Relaxed structures: YRu2GaC

In YRu2GaC, every Y atom was replaced by Gd, Er or Lu. Each began in the structure of YRu2GaC, and the atoms and the lattice relaxed within its symmetry.

YRu2GaC (Cmcm), relaxed in HSE06:
{"group": "Cmcm", "cell": {"a": 3.865, "b": 11.016, "c": 7.291}, "sites": [["C", "4a", 0, 0, 0], ["Ga", "4c", 0, 0.2681, 0.25], ["Ru", "8f", 0, 0.1614, 0.5552], ["Y", "4c", 0, 0.4548, 0.75]]}

ErRu2GaC (Cmcm), spin-polarized, unstable to distortion according to a learned potential, relaxed in HSE06 (doubtful):
{"group": "Cmcm", "cell": {"a": 3.819, "b": 11.013, "c": 7.326}, "sites": [["C", "4a", 0, 0, 0], ["Er", "4c", 0, 0.4553, 0.75], ["Ga", "4c", 0, 0.2687, 0.25], ["Ru", "8f", 0, 0.1615, 0.5551]]}

LuRu2GaC (Cmcm), relaxed in HSE06:
{"group": "Cmcm", "cell": {"a": 3.232, "b": 11.862, "c": 7.724}, "sites": [["C", "4a", 0, 0, 0], ["Ga", "4c", 0, 0.2506, 0.25], ["Lu", "4c", 0, 0.4703, 0.75], ["Ru", "8f", 0, 0.1502, 0.5423]]}
